Relaxed surfaces of UCr4C4 (I4/m)

Miller indices refer to the conventional cell with roughly a = 7.9 Å, c = 3.1 Å. A slab's termination, or an adsorbate's site, needn't be the most stable one. Unless it was free, the lattice is the bulk crystal's, which may come from another functional.

A (130) slab (24 C, 24 Cr and 6 U atoms), relaxed in RPBE:
54
Lattice="3.0446 0 0 0 25.2347 0 0 0 21.8523" pbc="T T F"
Cr 0 3.061 7.78
Cr 1.522 15.678 7.78
C 0 4.982 7.968
C 1.522 17.6 7.968
C 1.522 8.134 8.192
C 0 20.752 8.192
Cr 0 6.898 8.394
U 0 10.067 8.449
Cr 1.522 19.515 8.394
U 1.522 22.684 8.449
C 1.522 12.085 8.49
C 0 24.703 8.49
C 1.522 2.619 8.83
C 0 15.236 8.83
Cr 1.522 0.601 8.893
Cr 0 13.219 8.893
Cr 1.522 4.655 9.1
Cr 0 17.272 9.1
Cr 1.522 7.954 10.273
C 1.522 9.94 10.316
Cr 0 20.571 10.273
C 0 22.557 10.316
Cr 1.522 11.892 10.577
Cr 0 24.509 10.577
C 1.522 0.512 10.813
C 0 13.129 10.813
U 0 2.523 10.926
U 1.522 15.141 10.926
C 1.522 4.535 11.04
C 0 17.152 11.04
Cr 0 5.773 11.275
Cr 1.522 18.39 11.275
C 0 7.724 11.536
C 1.522 20.342 11.536
Cr 0 9.711 11.579
Cr 1.522 22.328 11.579
Cr 1.522 0.392 12.752
Cr 0 13.009 12.752
C 1.522 2.428 13.022
Cr 1.522 4.445 12.959
C 0 15.046 13.022
Cr 0 17.063 12.959
C 0 5.579 13.362
U 1.522 7.597 13.404
C 1.522 18.196 13.362
U 0 20.215 13.404
Cr 1.522 10.767 13.458
Cr 0 23.384 13.458
C 0 9.53 13.66
C 1.522 22.147 13.66
C 0 0.065 13.885
C 1.522 12.682 13.885
Cr 0 1.986 14.073
Cr 1.522 14.604 14.073

A (130) slab with N added as an adsorbate (48 C, 48 Cr, 1 N and 12 U atoms, net moment 3 μB), relaxed in RPBE with the first 56 atoms held:
109
Lattice="6.0893 0 0 0 25.2347 0 0 0 21.8523" pbc="T T F"
Cr 0 3.061 6.53
Cr 3.045 3.061 6.53
Cr 1.522 15.678 6.53
Cr 4.567 15.678 6.53
C 0 4.982 6.718
C 3.045 4.982 6.718
C 1.522 17.6 6.718
C 4.567 17.6 6.718
C 1.522 8.134 6.942
C 4.567 8.134 6.942
C 0 20.752 6.942
C 3.045 20.752 6.942
Cr 0 6.898 7.144
Cr 3.045 6.898 7.144
Cr 1.522 19.515 7.144
Cr 4.567 19.515 7.144
U 0 10.067 7.199
U 3.045 10.067 7.199
C 1.522 12.085 7.24
C 4.567 12.085 7.24
U 1.522 22.684 7.199
U 4.567 22.684 7.199
C 0 24.703 7.24
C 3.045 24.703 7.24
Cr 1.522 0.601 7.643
Cr 4.567 0.601 7.643
C 1.522 2.619 7.58
C 4.567 2.619 7.58
Cr 0 13.219 7.643
Cr 3.045 13.219 7.643
C 0 15.236 7.58
C 3.045 15.236 7.58
Cr 1.522 4.655 7.85
Cr 4.567 4.655 7.85
Cr 0 17.272 7.85
Cr 3.045 17.272 7.85
Cr 1.522 7.954 9.023
Cr 4.567 7.954 9.023
Cr 0 20.571 9.023
Cr 3.045 20.571 9.023
C 1.522 9.94 9.066
C 4.567 9.94 9.066
C 0 22.557 9.066
C 3.045 22.557 9.066
Cr 1.522 11.892 9.327
Cr 4.567 11.892 9.327
Cr 0 24.509 9.327
Cr 3.045 24.509 9.327
C 1.522 0.512 9.563
C 4.567 0.512 9.563
C 0 13.129 9.563
C 3.045 13.129 9.563
U 0 2.523 9.676
U 3.045 2.523 9.676
U 1.522 15.141 9.676
U 4.567 15.141 9.676
C 1.521 4.537 9.79
C 4.568 4.537 9.79
C 3.044 17.134 9.808
C 0 17.175 9.78
Cr 0 5.776 10.026
Cr 3.044 5.772 10.027
Cr 1.54 18.385 10.04
Cr 4.548 18.385 10.04
C 0 7.73 10.29
C 3.045 7.718 10.288
Cr 0 9.72 10.333
Cr 3.045 9.692 10.32
C 1.521 20.339 10.286
C 4.568 20.339 10.286
Cr 1.524 22.326 10.328
Cr 4.565 22.326 10.328
Cr 1.522 0.395 11.503
Cr 4.567 0.395 11.503
Cr 0.001 12.972 11.453
Cr 3.044 13.138 11.55
C 0 15.013 11.573
Cr 1.521 4.45 11.71
Cr 4.567 4.45 11.71
Cr 3.044 17.036 11.739
Cr 0 17.073 11.699
C 1.522 2.432 11.772
C 4.567 2.432 11.772
C 3.045 15.066 11.95
C 0 5.585 12.113
C 3.044 5.583 12.114
C 1.526 18.188 12.105
C 4.562 18.187 12.105
U 1.522 7.604 12.156
U 4.567 7.604 12.156
Cr 1.525 10.784 12.22
Cr 4.564 10.785 12.219
U 0 20.223 12.155
U 3.045 20.217 12.158
Cr 0 23.388 12.206
Cr 3.045 23.386 12.207
C 3.045 9.545 12.398
C 0 9.55 12.409
C 1.523 22.149 12.409
C 4.567 22.149 12.409
C 0 0.068 12.634
C 3.044 0.067 12.633
C 1.522 12.71 12.623
C 4.568 12.71 12.622
Cr 0 1.989 12.823
Cr 3.044 1.989 12.822
Cr 1.266 14.603 12.916
Cr 4.822 14.601 12.915
N 0.004 14.866 14.151
